Relaxed surfaces of Mo3N2Ga2 (P-6m2)

Miller indices refer to the conventional cell with roughly a = 2.9 Å, c = 12.5 Å. A slab's termination, or an adsorbate's site, needn't be the most stable one. Unless it was free, the lattice is the bulk crystal's, which may come from another functional.

A (0001) slab (2 Ga, 3 Mo and 2 N atoms), relaxed in RPBE:
7
Lattice="2.8965 0 0 -1.4483 2.5085 0 0 0 24.6092" pbc="T T F"
Ga 1.448 0.836 7.174
Mo 0 0 9.479
N 0 1.672 10.898
Mo 0 0 12.305
N 0 1.672 13.711
Mo 0 0 15.13
Ga 1.448 0.836 17.436

A (0001) slab with H added as an adsorbate (6 Ga, 1 H, 9 Mo and 6 N atoms), relaxed in RPBE with the first 15 atoms held:
22
Lattice="0 5.0169 0 -4.3448 2.5085 0 0 0 24.6092" pbc="T T F"
Ga -1.448 0.836 5.924
Ga -2.897 3.345 5.924
Ga 0 3.345 5.924
Mo 0 0 8.229
Mo -1.448 2.508 8.229
Mo -2.897 5.017 8.229
N -2.897 1.672 9.648
N 0 1.672 9.648
N -1.448 4.181 9.648
Mo 0 0 11.055
Mo -1.448 2.508 11.055
Mo -2.897 5.017 11.055
N -2.897 1.672 12.461
N 0 1.672 12.461
N -1.448 4.181 12.461
Mo -1.427 2.496 13.878
Mo -2.894 5.037 13.88
Mo -0.016 5.005 13.88
Ga -1.442 0.835 16.132
Ga -2.894 3.343 16.112
Ga -4.341 5.848 16.132
H -2.883 3.337 17.674

A (0001) slab with H added as an adsorbate (6 Ga, 1 H, 9 Mo and 6 N atoms), relaxed in RPBE with the first 15 atoms held:
22
Lattice="0 5.0169 0 -4.3448 2.5085 0 0 0 24.6092" pbc="T T F"
Ga -1.448 0.836 5.924
Ga -2.897 3.345 5.924
Ga 0 3.345 5.924
Mo 0 0 8.229
Mo -1.448 2.508 8.229
Mo -2.897 5.017 8.229
N -2.897 1.672 9.648
N 0 1.672 9.648
N -1.448 4.181 9.648
Mo 0 0 11.055
Mo -1.448 2.508 11.055
Mo -2.897 5.017 11.055
N -2.897 1.672 12.461
N 0 1.672 12.461
N -1.448 4.181 12.461
Mo -4.339 2.505 13.868
Mo -1.463 2.503 13.872
Mo -2.899 5.032 13.872
Ga -1.359 0.785 16.13
Ga -2.842 3.33 16.206
Ga -4.305 5.813 16.206
H -3.168 1.829 17.267

A (0001) slab (6 Ga, 9 Mo and 6 N atoms), relaxed in RPBE with the first 15 atoms held:
21
Lattice="0 5.0169 0 -4.3448 2.5085 0 0 0 24.6092" pbc="T T F"
Ga -1.448 0.836 5.924
Ga -2.897 3.345 5.924
Ga 0 3.345 5.924
Mo 0 0 8.229
Mo -1.448 2.508 8.229
Mo -2.897 5.017 8.229
N -2.897 1.672 9.648
N 0 1.672 9.648
N -1.448 4.181 9.648
Mo 0 0 11.055
Mo -1.448 2.508 11.055
Mo -2.897 5.017 11.055
N -2.897 1.672 12.461
N 0 1.672 12.461
N -1.448 4.181 12.461
Mo -4.344 2.509 13.878
Mo -1.448 2.508 13.878
Mo -2.896 5.016 13.878
Ga -1.446 0.835 16.18
Ga -2.893 3.343 16.179
Ga -4.343 5.851 16.18
